Relaxed surfaces of GeSn3Se4 (Pm)

Miller indices refer to the conventional cell with roughly a = 11.4 Å, b = 4.0 Å, c = 9.1 Å, beta = 90.1°. A slab's termination, or an adsorbate's site, needn't be the most stable one. Unless it was free, the lattice is the bulk crystal's, which may come from another functional.

A (100) slab (2 Ge, 8 Se and 6 Sn atoms), relaxed in r2SCAN+rVV10 with the first 8 atoms held:
16
Lattice="4.0483 0 0 0 9.1367 0 0 0 23.1151" pbc="T T F"
Se 0 7.903 9.845
Se 0 3.541 9.889
Ge 2.024 6.264 10.062
Sn 2.024 1.69 10.226
Sn 0 0.626 12.904
Sn 0 5.211 12.851
Se 2.024 3.355 13.223
Se 2.024 7.916 13.207
Sn 0 8.528 7.192
Ge 0 3.986 7.431
Se 2.024 1.228 7.515
Se 2.024 5.655 7.595
Se 0 1.072 15.598
Se 0 5.633 15.569
Sn 2.024 2.941 15.903
Sn 2.024 7.493 15.888

A (100) slab (2 Ge, 8 Se and 6 Sn atoms), relaxed in r2SCAN+rVV10 with the first 8 atoms held:
16
Lattice="4.0483 0 0 0 9.1367 0 0 0 23.0764" pbc="T T F"
Se 0 1.083 9.905
Se 0 5.619 9.886
Sn 2.024 7.459 10.205
Sn 2.024 2.942 10.265
Sn 0 8.545 12.851
Ge 0 3.992 13.106
Se 2.024 1.238 13.221
Se 2.024 5.649 13.287
Sn 0 0.658 7.224
Sn 0 5.2 7.205
Se 2.024 3.344 7.54
Se 2.024 7.924 7.517
Se 0 7.903 15.536
Se 0 3.538 15.599
Ge 2.024 6.254 15.734
Sn 2.024 1.673 15.883

A (100) slab (4 Ge, 16 Se and 12 Sn atoms), relaxed in r2SCAN+rVV10 with the first 16 atoms held:
32
Lattice="4.0483 0 0 0 9.1367 0 0 0 34.5364" pbc="T T F"
Sn 0 0.626 12.904
Sn 0 5.211 12.851
Se 2.024 3.355 13.223
Se 2.024 7.916 13.207
Se 0 1.083 15.615
Se 0 5.619 15.596
Sn 2.024 7.459 15.915
Sn 2.024 2.942 15.975
Sn 0 8.545 18.561
Ge 0 3.992 18.816
Se 2.024 1.238 18.931
Se 2.024 5.649 18.998
Se 0 3.54 21.311
Se 0 7.902 21.266
Ge 2.024 6.263 21.483
Sn 2.024 1.689 21.647
Sn 0 8.493 7.175
Se 2.024 1.206 7.466
Ge 0 3.937 7.457
Se 2.024 5.613 7.565
Se 0 7.873 9.827
Se 0 3.515 9.924
Ge 2.024 6.221 10.022
Sn 2.024 1.641 10.175
Sn 0 5.273 24.29
Sn 0 0.665 24.352
Se 2.024 3.389 24.619
Se 2.024 7.943 24.64
Se 0 1.108 27.038
Se 0 5.666 27.008
Sn 2.024 2.988 27.303
Sn 2.024 7.532 27.321

A (100) slab (4 Ge, 16 Se and 12 Sn atoms), relaxed in r2SCAN+rVV10 with the first 16 atoms held:
32
Lattice="4.0483 0 0 0 9.1367 0 0 0 34.4976" pbc="T T F"
Sn 0 8.545 12.851
Ge 0 3.992 13.106
Se 2.024 1.238 13.221
Se 2.024 5.649 13.287
Se 0 3.54 15.6
Se 0 7.902 15.556
Ge 2.024 6.263 15.773
Sn 2.024 1.689 15.936
Sn 0 0.624 18.615
Sn 0 5.21 18.561
Se 2.024 3.354 18.933
Se 2.024 7.915 18.918
Se 0 1.081 21.326
Se 0 5.618 21.307
Sn 2.024 7.458 21.626
Sn 2.024 2.94 21.686
Sn 0 0.705 7.22
Sn 0 5.238 7.223
Se 2.024 3.372 7.532
Se 2.024 7.962 7.488
Se 0 1.102 9.905
Se 0 5.658 9.904
Sn 2.024 7.524 10.173
Sn 2.024 2.977 10.253
Sn 0 8.498 24.309
Se 2.024 1.216 24.64
Ge 0 3.945 24.575
Se 2.024 5.615 24.671
Se 0 7.863 26.983
Se 0 3.516 27.065
Ge 2.024 6.205 27.124
Sn 2.024 1.638 27.305
